Relaxed point defects in Ag2HgGeTe3S (Cm)

Each is one defect in a periodic cell, named by the atoms that it adds and removes. Nearby atoms may have rearranged, and its site needn't be the most stable one. Unless it was free, the lattice is the bulk crystal's, which may come from another functional.

Pt in place of one Ag atom (Ag11Ge6Hg6PtS6Te18, atomic moments summing to 0.7 μB), loosely relaxed in r2SCAN+rVV10:
48
Lattice="-4.2709 -8.7653 6.0591 4.2709 -8.7653 -6.0591 8.8581 -4.3827 6.0009" pbc="T T T"
Hg 5.862 -8.735 -3.034
S 4.196 -13.125 -1.569
Te 8.137 -13.114 -1.206
Te 3.767 -8.772 -1.182
Pt 0.074 -15.723 -0.079
Ag 4.369 -6.254 -0.064
Ag 4.379 -15.043 -0.006
Ag 4.456 -11.218 0.013
Ag 0.038 -10.754 -0.032
Ag 8.894 -10.635 -0.003
Te 2.03 -15.151 1.528
Te 10.82 -15.179 1.592
Te 2.167 -11.114 1.647
Te 11.061 -11.135 1.57
Te 6.495 -6.738 1.604
Te 2.113 -6.411 1.626
Te 2.085 -2.341 1.618
Te 6.506 -15.525 1.674
Te 6.592 -10.808 1.655
Hg 10.293 -8.833 2.902
Hg 10.487 -17.538 3.043
Hg 1.564 -8.765 3.032
Hg 5.905 -4.396 2.973
Hg 6.043 -13.142 3.087
Ge 10.521 -13.138 3.202
Ge 6.173 -8.762 3.236
Ge 1.772 -4.376 3.243
Ge 6.232 -17.592 3.277
Ge 1.808 -13.155 3.252
S 4.311 -17.567 4.405
S -0.086 -13.135 4.406
S 4.276 -8.776 4.395
S 8.661 -13.191 4.459
Te 8.276 -8.668 4.842
Te 8.402 -17.719 4.917
Te 3.898 -13.184 4.877
Te -0.531 -8.752 4.879
Ag 8.851 -11.204 5.922
Ag 4.511 -15.696 6.012
Ag 0.085 -11.259 6.003
Ag 4.488 -10.661 5.987
Ag 4.424 -6.869 5.966
Ag 8.808 -6.103 5.992
Te 6.614 -11.111 7.635
Te 6.627 -15.186 7.659
Te 2.225 -10.815 7.653
Ge 6.247 -13.119 9.25
S 4.316 -12.998 10.446

Pt in place of one Ag atom (Ag11Ge6Hg6PtS6Te18, charge +2, atomic moments summing to 0.7 μB), loosely relaxed in r2SCAN+rVV10:
48
Lattice="-4.2709 -8.7653 6.0591 4.2709 -8.7653 -6.0591 8.8581 -4.3827 6.0009" pbc="T T T"
Hg 5.888 -8.841 -2.981
S 4.158 -13.146 -1.552
Te 8.11 -13.167 -1.205
Te 3.827 -8.787 -1.107
Ag 8.78 -10.692 -0.069
Ag 4.275 -15.062 0.032
Ag 4.488 -11.279 0.049
Ag 0.068 -10.707 -0.041
Ag 4.423 -6.27 -0.002
Te 1.882 -15.238 1.502
Te 10.796 -15.177 1.591
Te 2.164 -11.185 1.623
Te 10.909 -11.099 1.594
Te 6.562 -6.724 1.641
Te 2.126 -6.42 1.615
Te 2.021 -2.39 1.585
Te 6.439 -15.529 1.682
Te 6.608 -10.807 1.704
Hg 5.793 -4.407 2.912
Hg 1.654 -8.794 3.008
Hg 10.45 -17.552 3.06
Hg 5.99 -13.139 3.082
Hg 10.415 -8.711 3.054
Ge 6.175 -17.629 3.26
Ge 1.771 -13.203 3.257
Ge 10.622 -13.18 3.268
Ge 6.221 -8.731 3.279
Ge 1.736 -4.408 3.256
S 4.272 -17.57 4.416
S -0.107 -13.175 4.45
S 8.7 -13.184 4.41
S 4.299 -8.768 4.402
Te 8.355 -17.711 4.923
Te 3.861 -13.178 4.879
Te -0.438 -8.775 4.863
Te 8.328 -8.644 4.911
Ag 8.887 -11.242 5.919
Pt 8.641 -20.122 5.974
Ag 4.532 -15.668 5.969
Ag 0.039 -11.278 6.028
Ag 4.48 -10.648 5.988
Ag 4.383 -6.9 6.017
Ag 8.72 -5.996 5.951
Te 6.648 -15.17 7.62
Te 6.634 -11.079 7.598
Te 2.208 -10.843 7.641
Ge 6.375 -13.097 9.225
S 4.419 -12.94 10.377

Ru in place of one Ag atom (Ag11Ge6Hg6RuS6Te18, charge +1), loosely relaxed in r2SCAN+rVV10:
48
Lattice="-4.2709 -8.7653 6.0591 4.2709 -8.7653 -6.0591 8.8581 -4.3827 6.0009" pbc="T T T"
Hg 5.845 -8.874 -3.076
S 4.196 -13.167 -1.528
Te 8.105 -13.197 -1.172
Te 3.861 -8.789 -1.119
Ag 8.778 -10.716 -0.084
Ag 4.267 -15.156 -0.023
Ag 0.079 -10.639 -0.021
Ag 4.444 -6.29 -0.004
Ag 4.513 -11.282 0.053
Te 1.773 -15.31 1.354
Te 1.959 -2.457 1.54
Te 2.181 -11.201 1.611
Te 2.156 -6.432 1.634
Te 6.404 -15.544 1.69
Te 10.786 -15.132 1.654
Te 10.859 -10.96 1.673
Te 6.617 -10.777 1.719
Te 6.569 -6.718 1.668
Hg 1.776 -8.814 3.029
Hg 5.808 -4.374 2.951
Hg 5.992 -13.125 3.073
Hg 10.446 -17.542 3.16
Ge 1.708 -13.255 3.163
Hg 10.43 -8.578 3.178
Ge 6.176 -17.634 3.268
Ge 10.624 -13.107 3.289
Ge 6.225 -8.72 3.307
Ge 1.758 -4.423 3.259
S 4.247 -17.619 4.372
S -0.12 -13.188 4.444
S 8.714 -13.11 4.436
S 4.315 -8.795 4.453
Te 3.797 -13.266 4.805
Te -0.382 -8.855 4.807
Te 8.315 -17.709 5.018
Te 8.292 -8.524 4.965
Ag 8.918 -11.126 5.91
Ag 4.496 -10.78 5.936
Ru 8.469 -20.055 6.034
Ag 4.486 -15.738 5.955
Ag 8.584 -5.824 5.975
Ag 0.031 -11.326 6.096
Ag 4.374 -6.931 6.084
Te 6.623 -15.156 7.555
Te 6.666 -11.017 7.579
Te 2.238 -10.84 7.638
Ge 6.451 -13.074 9.15
S 4.579 -12.775 10.45

Ru in place of one Ag atom (Ag11Ge6Hg6RuS6Te18, charge +3), loosely relaxed in r2SCAN+rVV10:
48
Lattice="-4.2709 -8.7653 6.0591 4.2709 -8.7653 -6.0591 8.8581 -4.3827 6.0009" pbc="T T T"
Hg 5.884 -8.884 -2.936
S 4.115 -13.143 -1.515
Te 8.018 -13.181 -1.16
Te 3.809 -8.737 -1.103
Ag 8.723 -10.696 -0.121
Ag 4.18 -15.115 0.013
Ag 4.426 -11.236 0.031
Ag 0.029 -10.559 -0.007
Ag 4.389 -6.237 0.019
Te 1.781 -15.228 1.496
Te 10.732 -15.174 1.542
Te 10.92 -11.051 1.451
Te 6.36 -15.543 1.624
Te 2.131 -11.122 1.617
Te 6.573 -10.789 1.639
Te 6.538 -6.712 1.647
Te 2.075 -6.393 1.62
Te 2.03 -2.391 1.619
Hg 10.615 -17.546 3.045
Hg 6.009 -13.129 3.025
Hg 1.689 -8.739 3.047
Hg 5.705 -4.407 2.954
Hg 10.554 -8.615 3.122
Ge 6.121 -17.592 3.236
Ge 10.653 -13.177 3.215
Ge 1.717 -13.116 3.24
Ge 6.211 -8.743 3.245
Ge 1.681 -4.402 3.272
S 8.706 -13.143 4.322
S 4.236 -17.546 4.412
S 4.305 -8.802 4.4
S -0.122 -13.11 4.497
Te 3.833 -13.213 4.799
Te 8.349 -8.72 4.831
Te 8.36 -17.553 4.898
Te -0.416 -8.833 4.884
Ag 8.851 -11.263 5.914
Ag 4.491 -10.732 5.914
Ru 8.654 -19.839 5.959
Ag 4.484 -15.659 5.985
Ag 4.3 -6.927 5.99
Ag 8.722 -6.214 6.01
Ag 0.111 -11.275 6.174
Te 6.588 -15.1 7.609
Te 6.593 -11.127 7.618
Te 2.309 -10.864 7.729
Ge 6.333 -13.075 9.335
S 4.435 -12.917 10.717

Ru in place of one Ag atom (Ag11Ge6Hg6RuS6Te18, charge -1), relaxed in r2SCAN+rVV10:
48
Lattice="-4.2709 -8.7653 6.0591 4.2709 -8.7653 -6.0591 8.8581 -4.3827 6.0009" pbc="T T T"
Hg 5.951 -8.772 -3.021
S 4.213 -13.118 -1.547
Te 8.137 -13.169 -1.22
Te 3.85 -8.787 -1.155
Ag 8.743 -10.677 -0.121
Ag 4.259 -15.095 -0.043
Ag 0.116 -10.704 0.026
Ag 4.366 -6.268 0.002
Ag 4.519 -11.241 0.064
Te 1.857 -15.24 1.416
Te 10.852 -11.099 1.574
Te 6.538 -6.748 1.615
Te 2.021 -2.394 1.572
Te 6.383 -15.52 1.685
Te 10.822 -15.234 1.671
Te 2.224 -11.221 1.68
Te 6.625 -10.789 1.746
Te 2.097 -6.458 1.654
Hg 5.887 -4.373 2.925
Hg 10.377 -17.629 3.144
Hg 6.063 -13.154 3.13
Hg 1.709 -8.866 3.098
Hg 10.425 -8.771 3.081
Ge 10.606 -13.173 3.245
Ge 1.765 -4.403 3.236
Ge 6.221 -17.592 3.314
Ge 1.843 -13.295 3.276
Ge 6.214 -8.72 3.308
S 4.246 -17.55 4.376
S -0.089 -13.197 4.417
S 8.725 -13.186 4.467
S 4.308 -8.738 4.464
Te -0.484 -8.795 4.821
Te 3.941 -13.141 4.934
Te 8.305 -8.571 4.934
Te 8.362 -17.802 5.092
Ag 8.839 -11.174 5.923
Ru 8.582 -20.118 6.043
Ag 4.51 -15.673 5.975
Ag 0.017 -11.278 5.971
Ag 8.691 -5.932 5.984
Ag 4.503 -10.612 6.078
Ag 4.371 -6.864 6.111
Te 6.674 -15.284 7.572
Te 2.155 -10.777 7.623
Te 6.639 -11.142 7.667
Ge 6.183 -13.223 9.236
S 4.167 -12.821 10.495

Ru in place of one Ag atom (Ag11Ge6Hg6RuS6Te18, charge -3), loosely relaxed in r2SCAN+rVV10:
48
Lattice="-4.2709 -8.7653 6.0591 4.2709 -8.7653 -6.0591 8.8581 -4.3827 6.0009" pbc="T T T"
Hg 2.326 -13.168 -2.773
Hg 5.784 -8.823 -2.709
S 4.529 -13.016 -1.419
Te 8.318 -13.134 -1.247
Te 3.482 -8.745 -1.227
Ag 4.047 -15.077 -0.078
Ag 8.797 -10.578 -0.093
Ag 4.33 -6.305 -0.04
Ag 4.452 -11.023 0.144
Te 11.105 -11.096 1.296
Te 1.845 -15.284 1.622
Te 10.605 -15.291 1.618
Te 6.476 -6.71 1.622
Te 2.068 -6.402 1.641
Te 1.976 -2.289 1.583
Te 6.162 -15.52 1.674
Te 2.108 -11.177 1.656
Te 6.637 -10.807 1.743
Hg 6.138 -4.22 2.903
Hg 10.467 -8.943 2.96
Hg 1.599 -8.822 3.025
Ge 10.271 -13.116 3.067
Hg 6.215 -13.234 3.238
Ge 1.988 -4.32 3.212
Ge 1.881 -13.215 3.321
Ge 6.235 -8.727 3.282
Ge 6.056 -17.391 3.683
S 4.291 -8.728 4.366
S 3.827 -17.492 4.461
S -0.054 -13.119 4.479
S 8.545 -13.344 4.599
Te 8.904 -17.958 4.721
Te -0.615 -8.76 4.739
Te 8.352 -8.656 4.856
Te 3.976 -13.056 4.954
Ag 8.816 -15.494 5.842
Ru 8.9 -20.178 5.923
Ag 8.777 -11.244 5.917
Ag 4.445 -15.629 5.993
Ag 0.038 -11.216 6.063
Ag 4.322 -10.468 6.132
Ag 4.111 -6.914 6.087
Ag 8.563 -6.063 6.095
Te 6.643 -15.331 7.556
Te 6.572 -11.072 7.571
Te 2.083 -10.541 7.751
Ge 6.181 -13.166 9.048
S 4.288 -13.03 10.467

Ru in place of one Ag atom (Ag11Ge6Hg6RuS6Te18, charge -2, atomic moments summing to 0.8 μB), relaxed in r2SCAN+rVV10:
48
Lattice="-4.2709 -8.7653 6.0591 4.2709 -8.7653 -6.0591 8.8581 -4.3827 6.0009" pbc="T T T"
Hg 5.979 -8.805 -2.952
S 4.236 -13.082 -1.564
Te 8.17 -13.137 -1.243
Te 3.809 -8.775 -1.177
Ag 4.196 -15.086 -0.108
Ag 8.764 -10.635 -0.106
Ag 0.093 -10.821 -0.015
Ag 4.379 -6.277 -0.005
Ag 4.509 -11.198 0.056
Te 1.885 -15.282 1.464
Te 10.909 -11.123 1.54
Te 6.309 -15.467 1.615
Te 6.537 -6.743 1.63
Te 1.995 -2.395 1.552
Te 10.783 -15.211 1.658
Te 2.216 -11.227 1.682
Te 6.62 -10.798 1.74
Te 2.113 -6.461 1.655
Hg 5.949 -4.331 2.916
Hg 1.717 -8.877 3.086
Hg 10.412 -8.825 3.058
Hg 10.481 -17.581 3.156
Hg 6.126 -13.171 3.182
Ge 1.794 -4.393 3.221
Ge 6.215 -17.505 3.336
Ge 1.854 -13.299 3.294
Ge 10.509 -13.155 3.254
Ge 6.21 -8.735 3.304
S 4.191 -17.531 4.366
S -0.09 -13.192 4.424
S 8.643 -13.217 4.539
S 4.306 -8.731 4.468
Te -0.497 -8.801 4.79
Te 3.968 -13.13 4.945
Te 8.293 -8.619 4.921
Te 8.458 -17.831 5.055
Ag 4.503 -15.676 5.982
Ag 0.01 -11.27 5.986
Ag 8.829 -11.188 5.959
Ag 8.66 -5.974 5.987
Ru 8.664 -20.122 6.063
Ag 4.494 -10.596 6.101
Ag 4.33 -6.848 6.113
Te 6.672 -15.314 7.578
Te 2.14 -10.722 7.626
Te 6.634 -11.135 7.683
Ge 6.161 -13.23 9.216
S 4.19 -12.859 10.507

Ru in place of one Ag atom (Ag11Ge6Hg6RuS6Te18, atomic moments summing to 0.8 μB), loosely relaxed in r2SCAN+rVV10:
48
Lattice="-4.2709 -8.7653 6.0591 4.2709 -8.7653 -6.0591 8.8581 -4.3827 6.0009" pbc="T T T"
Hg 5.921 -8.852 -3.054
S 4.19 -13.158 -1.549
Te 8.101 -13.194 -1.207
Te 3.872 -8.817 -1.139
Ag 8.744 -10.707 -0.138
Ag 4.244 -15.124 -0.021
Ag 0.082 -10.695 -0.026
Ag 4.426 -6.314 -0.026
Ag 4.516 -11.299 0.068
Te 1.814 -15.321 1.394
Te 1.934 -2.454 1.525
Te 2.186 -11.232 1.625
Te 10.828 -11.021 1.615
Te 2.146 -6.464 1.635
Te 6.398 -15.518 1.667
Te 10.813 -15.161 1.65
Te 6.62 -10.771 1.722
Te 6.561 -6.715 1.653
Hg 5.819 -4.346 2.919
Hg 6.045 -13.13 3.092
Hg 1.788 -8.855 3.054
Hg 10.452 -8.673 3.135
Hg 10.415 -17.563 3.163
Ge 1.766 -13.302 3.187
Ge 1.746 -4.43 3.23
Ge 6.194 -17.59 3.272
Ge 10.629 -13.123 3.269
Ge 6.229 -8.715 3.304
S 4.243 -17.582 4.36
S -0.095 -13.203 4.432
S 8.729 -13.143 4.446
S 4.325 -8.775 4.463
Te 3.861 -13.214 4.838
Te -0.386 -8.837 4.82
Te 8.31 -8.532 4.942
Te 8.291 -17.768 5.023
Ag 8.905 -11.137 5.902
Ag 8.565 -5.811 5.907
Ru 8.479 -20.102 6.019
Ag 4.488 -15.707 5.955
Ag 4.51 -10.732 5.987
Ag -0.002 -11.324 6.067
Ag 4.382 -6.905 6.095
Te 6.643 -15.206 7.56
Te 6.68 -11.052 7.606
Te 2.199 -10.792 7.615
Ge 6.418 -13.124 9.169
S 4.486 -12.76 10.368

Ru in place of one Ag atom (Ag11Ge6Hg6RuS6Te18, charge +2, atomic moments summing to 0.8 μB), relaxed in r2SCAN+rVV10:
48
Lattice="-4.2709 -8.7653 6.0591 4.2709 -8.7653 -6.0591 8.8581 -4.3827 6.0009" pbc="T T T"
Hg 5.86 -8.845 -2.986
S 4.137 -13.148 -1.525
Te 8.042 -13.178 -1.163
Te 3.814 -8.762 -1.101
Ag 8.731 -10.688 -0.102
Ag 4.242 -15.119 0.002
Ag 4.453 -11.259 0.045
Ag 0.047 -10.626 -0.008
Ag 4.395 -6.256 -0.001
Te 1.8 -15.241 1.445
Te 10.756 -15.142 1.576
Te 2.148 -11.147 1.63
Te 10.874 -11.021 1.569
Te 6.541 -6.719 1.643
Te 2.094 -6.396 1.622
Te 2.012 -2.392 1.604
Te 6.395 -15.542 1.657
Te 6.582 -10.789 1.678
Hg 5.731 -4.4 2.95
Hg 1.689 -8.753 3.032
Hg 10.546 -17.526 3.068
Hg 5.997 -13.135 3.055
Hg 10.469 -8.608 3.128
Ge 6.15 -17.613 3.246
Ge 1.7 -13.168 3.218
Ge 10.623 -13.153 3.258
Ge 6.199 -8.732 3.262
Ge 1.703 -4.398 3.265
S 4.248 -17.567 4.394
S 8.693 -13.151 4.385
S 4.292 -8.794 4.411
S -0.141 -13.136 4.472
Te 3.807 -13.23 4.807
Te 8.358 -17.63 4.924
Te -0.418 -8.829 4.859
Te 8.306 -8.64 4.885
Ag 8.871 -11.206 5.896
Ag 4.493 -10.742 5.913
Ru 8.573 -19.928 6.018
Ag 4.493 -15.684 5.974
Ag 4.335 -6.924 6.011
Ag 8.697 -6.07 5.994
Ag 0.078 -11.291 6.138
Te 6.602 -15.123 7.599
Te 6.621 -11.078 7.596
Te 2.279 -10.858 7.687
Ge 6.376 -13.068 9.252
S 4.498 -12.865 10.592

Mo in place of one Ag atom (Ag11Ge6Hg6MoS6Te18, charge +3), loosely relaxed in r2SCAN+rVV10:
48
Lattice="-4.2709 -8.7653 6.0591 4.2709 -8.7653 -6.0591 8.8581 -4.3827 6.0009" pbc="T T T"
Hg 5.967 -9.113 -2.742
S 4.206 -13.133 -1.497
Te 8.082 -13.195 -1.171
Te 3.812 -8.692 -1.106
Ag 8.71 -10.688 -0.153
Ag 0.092 -10.63 -0.062
Ag 4.094 -15.171 -0.049
Ag 4.498 -11.186 0.027
Ag 4.417 -6.188 0.09
Te 10.886 -11.037 1.534
Te 6.269 -15.5 1.608
Te 1.798 -15.338 1.615
Te 10.651 -15.182 1.551
Te 2.17 -11.166 1.576
Te 6.587 -6.707 1.649
Te 2.089 -6.447 1.616
Te 2.026 -2.437 1.588
Te 6.619 -10.79 1.678
Hg 5.769 -4.358 2.932
Hg 10.866 -17.541 2.96
Hg 1.724 -8.806 3.024
Hg 5.959 -13.119 3.059
Ge 6.096 -17.556 3.204
Ge 10.623 -13.195 3.223
Ge 1.751 -13.144 3.221
Hg 10.56 -8.479 3.193
Ge 1.755 -4.441 3.247
Ge 6.232 -8.732 3.251
S 8.698 -13.165 4.346
S 4.225 -17.507 4.428
S -0.121 -13.17 4.442
S 4.319 -8.805 4.39
Te 8.373 -17.594 4.784
Te 8.355 -8.691 4.845
Te 3.815 -13.189 4.858
Te -0.391 -8.881 4.852
Ag 8.868 -11.242 5.888
Ag 4.517 -10.698 5.938
Mo 8.637 -19.877 6.024
Ag 4.537 -15.639 6.003
Ag 4.194 -6.963 6
Ag 0.095 -11.341 6.127
Ag 8.646 -6.181 6.08
Te 6.663 -15.095 7.579
Te 6.627 -11.123 7.601
Te 2.273 -10.799 7.656
Ge 6.372 -13.097 9.295
S 4.419 -12.895 10.711

Mo in place of one Ag atom (Ag11Ge6Hg6MoS6Te18, charge +1), loosely relaxed in r2SCAN+rVV10:
48
Lattice="-4.2709 -8.7653 6.0591 4.2709 -8.7653 -6.0591 8.8581 -4.3827 6.0009" pbc="T T T"
Hg 5.862 -8.841 -2.94
S 4.206 -13.162 -1.51
Te 8.085 -13.18 -1.165
Te 3.786 -8.852 -1.076
Ag 8.666 -10.641 -0.167
Ag 4.23 -15.183 -0.069
Ag 4.41 -6.361 -0.007
Ag 4.522 -11.313 0.108
Ag 0.07 -10.584 0.132
Te 1.89 -15.286 1.49
Te 10.866 -11.055 1.468
Te 6.359 -15.505 1.606
Te 10.697 -15.202 1.649
Te 2.101 -6.428 1.614
Te 2.026 -2.41 1.639
Te 2.199 -11.195 1.673
Te 6.633 -10.818 1.727
Te 6.554 -6.72 1.657
Hg 1.662 -8.786 3
Hg 5.813 -4.366 2.974
Hg 10.698 -17.594 3.088
Hg 6.031 -13.182 3.119
Hg 10.596 -8.684 3.141
Ge 6.158 -17.546 3.23
Ge 1.732 -13.227 3.273
Ge 10.589 -13.148 3.254
Ge 6.238 -8.739 3.276
Ge 1.756 -4.432 3.255
S 4.225 -17.524 4.349
S 8.683 -13.198 4.436
S 4.317 -8.788 4.4
S -0.134 -13.188 4.522
Te -0.445 -8.882 4.841
Te 8.367 -8.655 4.849
Te 8.402 -17.508 4.868
Te 3.848 -13.189 4.869
Ag 8.856 -11.2 5.885
Mo 8.642 -19.86 5.974
Ag 4.479 -15.683 5.965
Ag 4.507 -10.679 5.961
Ag 4.324 -6.936 6.014
Ag 8.659 -6.163 6.113
Ag 0.058 -11.317 6.15
Te 6.573 -15.158 7.624
Te 6.622 -11.135 7.622
Te 2.258 -10.813 7.663
Ge 6.288 -13.127 9.289
S 4.365 -12.938 10.699

Mo in place of one Ag atom (Ag11Ge6Hg6MoS6Te18, charge -1), loosely relaxed in r2SCAN+rVV10:
48
Lattice="-4.2709 -8.7653 6.0591 4.2709 -8.7653 -6.0591 8.8581 -4.3827 6.0009" pbc="T T T"
Hg 5.857 -8.958 -2.831
S 4.271 -13.11 -1.587
Te 8.158 -13.15 -1.232
Te 3.7 -8.801 -1.109
Ag 4.156 -15.186 -0.216
Ag 8.698 -10.592 -0.209
Ag 4.548 -11.245 0.028
Ag 0.245 -10.682 0.005
Ag 4.435 -6.328 0.02
Te 1.921 -15.402 1.543
Te 10.809 -10.997 1.543
Te 6.227 -15.476 1.555
Te 2.099 -6.453 1.59
Te 2.038 -2.419 1.562
Te 10.671 -15.309 1.686
Te 2.287 -11.233 1.688
Te 6.627 -10.77 1.707
Te 6.592 -6.632 1.677
Hg 6.005 -13.177 3.05
Hg 1.794 -8.826 3.049
Hg 5.982 -4.192 2.974
Ge 10.536 -13.189 3.188
Hg 10.652 -8.561 3.151
Ge 1.834 -4.427 3.196
Ge 1.77 -13.277 3.271
Ge 6.262 -8.688 3.261
Ge 6.118 -17.391 3.451
S 3.982 -17.511 4.305
S 8.658 -13.241 4.402
S 4.349 -8.712 4.414
S -0.097 -13.157 4.536
Te -0.473 -8.857 4.626
Te 8.404 -8.654 4.826
Te 8.75 -17.682 4.852
Te 3.868 -13.151 4.878
Ag 4.445 -15.703 5.917
Ag 8.838 -11.239 5.864
Ag 4.403 -10.609 5.986
Mo 8.632 -19.881 6.086
Ag 0.08 -11.165 6.058
Ag 4.251 -6.866 6.074
Ag 8.611 -6.188 6.135
Te 6.714 -15.335 7.356
Te 6.568 -11.34 7.466
Te 2.191 -10.616 7.69
Hg 6.584 -9.083 8.997
Ge 6.095 -13.393 9.157
S 4.034 -12.889 10.883

Mo in place of one Ag atom (Ag11Ge6Hg6MoS6Te18, charge -3), loosely relaxed in r2SCAN+rVV10:
48
Lattice="-4.2709 -8.7653 6.0591 4.2709 -8.7653 -6.0591 8.8581 -4.3827 6.0009" pbc="T T T"
Hg 5.69 -9.125 -2.767
S 4.443 -13.134 -1.427
Te 8.288 -13.051 -1.184
Te 3.502 -8.691 -1.204
Ag 8.622 -10.371 -0.221
Ag 4.076 -15.288 -0.135
Ag 0.28 -10.9 -0.095
Ag 0.093 -6.769 -0.101
Ag 4.464 -11.038 -0.002
Ag 4.451 -6.356 0.018
Te 10.899 -10.685 1.282
Te 1.761 -15.641 1.39
Te 6.175 -15.385 1.626
Te 1.873 -2.502 1.564
Te 2.267 -11.461 1.683
Te 6.599 -10.765 1.7
Te 6.603 -6.585 1.67
Te 2.183 -6.505 1.674
Te 10.6 -15.391 1.785
Hg -1.774 -4.747 2.933
Hg 6.043 -4.114 2.934
Ge 10.242 -13.049 3.037
Hg 1.923 -9.042 2.955
Ge 6.338 -8.67 3.227
Hg 6.168 -13.155 3.325
Hg -2.159 -12.894 3.321
Ge 1.958 -4.467 3.278
Ge 1.875 -13.521 3.404
Ge 6.024 -17.265 3.609
S 3.766 -17.345 4.247
S 4.418 -8.624 4.373
Te 8.945 -17.727 4.533
Te -0.397 -8.858 4.51
S 8.533 -13.257 4.605
S -0.01 -13.042 4.729
Te 8.512 -8.65 4.733
Te 3.975 -12.944 5.043
Mo 8.634 -19.876 5.84
Ag 4.445 -15.595 5.891
Ag 4.205 -6.836 6.129
Ag 8.373 -6.19 6.12
Ag -0.039 -10.993 6.221
Ag 4.382 -10.332 6.157
Te 6.743 -15.368 7.315
Te 6.607 -11.353 7.404
Te 2.124 -10.457 7.758
Ge 6.155 -13.409 9.085
S 3.949 -12.957 10.75

Mo in place of one Ag atom (Ag11Ge6Hg6MoS6Te18, charge -2, atomic moments summing to 0.7 μB), loosely relaxed in r2SCAN+rVV10:
48
Lattice="-4.2709 -8.7653 6.0591 4.2709 -8.7653 -6.0591 8.8581 -4.3827 6.0009" pbc="T T T"
Hg 5.773 -9.018 -2.83
S 4.346 -13.126 -1.504
Te 8.207 -13.074 -1.205
Te 3.673 -8.732 -1.106
Ag 8.676 -10.464 -0.181
Ag 4.148 -15.227 -0.142
Ag 0.244 -10.767 -0.097
Ag 4.5 -11.163 0.027
Ag 4.451 -6.28 0.044
Te 10.87 -10.905 1.436
Te 1.855 -15.513 1.489
Te 6.236 -15.435 1.606
Te 2.138 -6.467 1.639
Te 1.962 -2.444 1.562
Te 10.647 -15.326 1.728
Te 2.247 -11.303 1.675
Te 6.608 -10.76 1.71
Te 6.625 -6.587 1.683
Hg 1.834 -8.914 2.993
Hg -2.065 -4.697 2.988
Hg 6.012 -4.14 2.965
Hg 6.058 -13.161 3.16
Ge 10.483 -13.121 3.161
Ge 6.286 -8.665 3.244
Hg 10.787 -8.551 3.169
Ge 1.882 -4.433 3.236
Ge 1.817 -13.363 3.329
Ge 6.069 -17.33 3.55
S 3.873 -17.428 4.292
S 8.617 -13.214 4.445
S 4.377 -8.647 4.403
S -0.078 -13.079 4.609
Te -0.443 -8.837 4.573
Te 8.843 -17.711 4.718
Te 8.452 -8.657 4.761
Te 3.941 -13.028 4.964
Ag 4.454 -15.633 5.894
Ag 8.894 -11.201 5.89
Mo 8.66 -19.909 5.968
Ag 0.034 -11.069 6.131
Ag 4.397 -10.452 6.077
Ag 4.248 -6.812 6.085
Ag 8.519 -6.213 6.107
Te 6.738 -15.353 7.327
Te 6.59 -11.309 7.457
Te 2.165 -10.524 7.731
Ge 6.136 -13.396 9.109
S 4.029 -12.942 10.794

Mo in place of one Ag atom (Ag11Ge6Hg6MoS6Te18, atomic moments summing to 0.9 μB), loosely relaxed in r2SCAN+rVV10:
48
Lattice="-4.2709 -8.7653 6.0591 4.2709 -8.7653 -6.0591 8.8581 -4.3827 6.0009" pbc="T T T"
Hg 5.898 -8.949 -2.804
S 4.235 -13.121 -1.575
Te 8.15 -13.155 -1.246
Te 3.715 -8.798 -1.101
Ag 4.165 -15.189 -0.201
Ag 8.74 -10.624 -0.194
Ag 4.551 -11.251 0.023
Ag 0.215 -10.651 -0.04
Ag 4.44 -6.313 0.013
Te 6.252 -15.491 1.565
Te 1.96 -15.369 1.59
Te 10.671 -15.282 1.621
Te 2.256 -11.204 1.649
Te 10.761 -11.054 1.628
Te 2.105 -6.433 1.578
Te 2.039 -2.394 1.58
Te 6.633 -10.772 1.695
Te 6.579 -6.649 1.672
Hg 5.932 -4.224 2.934
Hg 5.943 -13.151 3.001
Hg 1.819 -8.798 3.06
Hg 10.592 -8.531 3.135
Ge 1.773 -13.22 3.222
Ge 10.529 -13.245 3.233
Ge 1.798 -4.419 3.202
Ge 6.253 -8.703 3.251
Ge 6.135 -17.442 3.394
S 4.066 -17.515 4.341
S 8.621 -13.206 4.387
S 4.353 -8.762 4.423
S -0.083 -13.194 4.471
Te -0.441 -8.882 4.692
Te 3.827 -13.189 4.85
Te 8.391 -8.65 4.845
Te 8.669 -17.687 4.889
Ag 8.847 -11.229 5.86
Ag 4.464 -15.701 5.958
Ag 4.439 -10.672 5.987
Ag 4.236 -6.874 6.026
Mo 8.606 -19.894 6.136
Ag 0.067 -11.249 6.052
Ag 8.634 -6.14 6.118
Te 6.728 -15.281 7.379
Te 6.597 -11.319 7.508
Te 2.202 -10.658 7.665
Hg 6.535 -9.017 9.009
Ge 6.154 -13.351 9.205
S 4.128 -12.843 10.831
